Relaxed structures from a DFT study of these cases:
- (tert-butylimido)tris(dimethylamido)tantalum adsorbed on bare Ru(0001)
- the reaction Ta(NtBu)(NMe2)3 → Ta(NtBu)(NMe2)2* + NMe2* (Ta(NtBu)(NMe2)3 = (tert-butylimido)tris(dimethylamido)tantalum) on bare Ru(0001)
- the reaction Ta(NtBu)(NMe2)3 → C10H26N4Ta* + H* (by C-H scission; Ta(NtBu)(NMe2)3 = (tert-butylimido)tris(dimethylamido)tantalum) on bare Ru(0001)
- the reaction Ta(NtBu)(NMe2)3 → Ta(NMe2)3* + NtBu* (Ta(NtBu)(NMe2)3 = (tert-butylimido)tris(dimethylamido)tantalum) on bare Ru(0001)

They can include metastable forms and reference structures, such as a clean host or a free molecule. Learned potentials proposed many of the starting structures, and made any amorphous part.

A slab (C10H27N4Ru64Ta), relaxed in r2SCAN+rVV10 with the first 32 atoms held:
106
Lattice="10.788 0 0 -5.394 9.3427 0 0 0 30" pbc="T T F"
Ru 0 1.557 6
Ru 2.697 1.557 6
Ru 5.394 1.557 6
Ru 8.091 1.557 6
Ru -1.348 3.893 6
Ru 1.348 3.893 6
Ru 4.045 3.893 6
Ru 6.743 3.893 6
Ru -2.697 6.228 6
Ru 0 6.228 6
Ru 2.697 6.228 6
Ru 5.394 6.228 6
Ru -4.045 8.564 6
Ru -1.348 8.564 6
Ru 1.348 8.564 6
Ru 4.045 8.564 6
Ru 1.348 0.779 8.126
Ru 4.045 0.779 8.126
Ru 6.743 0.779 8.126
Ru 9.44 0.779 8.126
Ru 0 3.114 8.126
Ru 2.697 3.114 8.126
Ru 5.394 3.114 8.126
Ru 8.091 3.114 8.126
Ru -1.348 5.45 8.126
Ru 1.348 5.45 8.126
Ru 4.045 5.45 8.126
Ru 6.743 5.45 8.126
Ru -2.697 7.786 8.126
Ru 0 7.786 8.126
Ru 2.697 7.786 8.126
Ru 5.394 7.786 8.126
Ru 8.096 1.546 10.249
Ru -0.003 1.556 10.246
Ru 5.398 1.553 10.245
Ru -1.349 3.888 10.237
Ru 4.035 3.893 10.232
Ru -2.712 6.238 10.217
Ru -0.003 6.238 10.229
Ru 2.694 6.221 10.245
Ru 5.405 6.245 10.195
Ru 2.69 1.564 10.258
Ru 1.351 3.9 10.277
Ru 6.737 3.899 10.251
Ru 1.355 8.55 10.26
Ru -4.044 8.579 10.259
Ru -1.354 8.571 10.259
Ru 4.033 8.554 10.268
Ru 4.054 0.75 12.286
Ru 1.343 0.774 12.295
Ru 6.749 0.777 12.289
Ru 9.431 0.789 12.3
Ru 5.425 3.106 12.291
Ru 8.057 3.085 12.293
Ru -1.337 5.427 12.295
Ru 4.162 5.437 12.337
Ru 6.75 5.46 12.281
Ru -2.709 7.792 12.285
Ru -0.014 7.828 12.297
Ru 5.429 7.791 12.289
Ru 2.748 3.102 12.401
Ru -0.06 3.157 12.383
Ru 2.689 7.778 12.41
Ru 1.202 5.416 12.487
N -0.223 4.684 13.806
Ta 3.093 5.449 14.401
N 2.974 3.195 14.554
H 5.118 3.226 14.564
N 2.75 7.633 14.588
H 4.378 1.617 14.789
H -2.527 5.865 14.793
H 0.651 7.777 14.773
H 4.846 7.954 14.784
H 9.242 0.08 14.882
H 2.154 1.284 14.91
H 0.977 2.599 14.877
H 8.451 3.42 14.926
C 4.272 2.689 15.023
H 6.141 5.3 15.001
H 1.517 9.307 14.984
H -1.161 6.922 15.114
C 1.979 2.333 15.197
C -0.687 4.789 15.22
C 1.556 8.226 15.19
C 3.898 8.355 15.157
C -1.633 5.983 15.407
H -0.875 2.619 15.504
C -1.471 3.527 15.593
N 4.319 5.526 16.005
C 5.763 5.474 16.011
H 0.931 5.988 15.969
H 4.367 2.824 16.111
H 1.236 4.239 16.126
C 0.481 5.016 16.181
H 2.053 2.393 16.295
H 1.555 8.088 16.284
H 3.898 8.278 16.254
H 6.194 6.419 16.376
H -1.93 6.053 16.458
H -1.842 3.608 16.619
H 6.138 4.668 16.662
H 0.121 5.05 17.213
C 3.808 5.706 17.349
H 2.726 5.858 17.35
H 4.268 6.577 17.84
H 4.022 4.83 17.981
